Relaxed structures: CuInCr4S8

In CuInCr4S8, one Cr atom in 8 was replaced by Ti or Sn. All runs used one cell of 28 atoms, in which the atoms and the lattice relaxed.

CuInCr4S8 (F-43m), spin-polarized, relaxed in PBEsol:
{"group": "F-43m", "cell": {"a": 9.962}, "sites": [["Cr", "16e", 0.1291, 0.1291, 0.3709], ["Cu", "4a", 0, 0, 0], ["In", "4d", 0.25, 0.25, 0.75], ["S", "16e", 0.1092, 0.1092, 0.6092], ["S", "16e", 0.1335, 0.1335, 0.1335]]}

CuInCr4S8 (F-43m), spin-polarized, relaxed in HSE06:
{"group": "F-43m", "cell": {"a": 10.111}, "sites": [["Cr", "16e", 0.1294, 0.1294, 0.3706], ["Cu", "4a", 0, 0, 0], ["In", "4d", 0.25, 0.25, 0.75], ["S", "16e", 0.1107, 0.1107, 0.6107], ["S", "16e", 0.1347, 0.1347, 0.1347]]}

Ti substituting for Cr in CuInCr4S8 (F-43m), 1 in 8, spin-polarized, relaxed in PBEsol:
28
Lattice="5.0007 0 -5.0007 4.9489 0.0538 4.9489 -0.0538 -9.9488 -0.0538" pbc="T T T"
S 3.908 -6.083 -3.954
Cr 3.711 -3.706 -3.73
Cr 6.2 -8.605 -1.402
S 3.638 -3.616 -1.363
S 6.26 -6.243 -1.273
Cr 1.271 -3.706 -1.289
Cr 3.683 -1.243 -1.318
S 3.814 -8.811 -1.187
S 1.047 -6.083 -1.092
S 6.051 -1.017 -1.136
Cu 4.985 -4.857 -0.016
S 5.964 -8.805 0.963
S 1.085 -3.919 1.085
S 3.864 -1.017 1.051
S 1.232 -8.738 1.232
Cr 3.598 -8.605 1.2
Cr 6.233 -1.221 1.232
S 3.728 -6.243 1.26
S 6.299 -3.575 1.298
S 8.59 -1.287 1.27
Ti 1.413 -6.424 1.413
In 7.348 -7.362 2.347
In 2.44 -2.424 2.44
S 3.563 -8.586 3.563
Cr 3.625 -6.227 3.625
S 6.27 -1.287 3.59
S 3.842 -3.846 3.842
Cu 4.901 -0.021 4.901

Sn substituting for Cr in CuInCr4S8 (F-43m), 1 in 8, spin-polarized, relaxed in PBEsol:
28
Lattice="4.9871 0 -4.9871 5.0563 -0.0621 5.0563 0.062 -10.0354 0.062" pbc="T T T"
In 2.577 -7.582 -2.41
S 3.662 -3.679 -1.325
Cr 3.722 -1.304 -1.265
Cr 6.4 -8.816 -1.15
S 6.425 -6.439 -1.088
S 4.007 -8.965 -0.981
S 6.111 -1.14 -1.026
Cu 5.027 -4.985 0.04
S 1.051 -3.746 1.051
S 3.961 -1.14 1.124
S 6.206 -9.014 1.219
S 8.824 -6.113 1.15
Cr 8.734 -3.745 1.346
Cr 6.333 -1.339 1.346
Cr 3.837 -8.816 1.413
S 3.899 -6.439 1.438
Sn 1.358 -6.346 1.358
S 6.368 -3.685 1.381
S 8.695 -1.384 1.414
S 1.468 -8.911 1.468
In 2.552 -2.527 2.552
Cr 6.333 -3.745 3.747
S 6.401 -1.384 3.708
S 3.785 -8.749 3.785
Cr 3.796 -6.368 3.796
S 6.137 -6.113 3.837
S 3.95 -3.971 3.95
Cu 5.046 -0.089 5.046

Sn substituting for Cr in CuInCr4S8 (F-43m), 1 in 8, spin-polarized, relaxed in HSE06:
28
Lattice="5.0706 0 -5.0706 5.1256 -0.053 5.1256 0.0528 -10.1911 0.0528" pbc="T T T"
In 2.589 -7.674 -2.482
S 3.704 -3.715 -1.367
Cr 3.774 -1.322 -1.297
Cr 6.486 -8.945 -1.192
S 6.53 -6.554 -1.134
S 6.219 -1.168 -1.069
S 4.028 -9.074 -1.042
Cu 5.109 -5.058 0.038
S 1.086 -3.805 1.086
S 4.002 -1.168 1.149
S 6.3 -9.137 1.229
S 8.956 -6.214 1.172
Cr 3.879 -8.945 1.415
Sn 1.388 -6.459 1.388
Cr 8.864 -3.793 1.354
S 6.478 -3.723 1.407
Cr 6.429 -1.355 1.359
S 8.813 -1.409 1.433
S 1.489 -9.028 1.489
S 3.936 -6.554 1.459
In 2.574 -2.553 2.574
S 6.504 -1.409 3.742
S 3.811 -8.863 3.811
Cr 3.843 -6.46 3.843
Cr 6.425 -3.793 3.794
S 6.242 -6.214 3.885
S 3.981 -4.003 3.981
Cu 5.114 -0.088 5.114
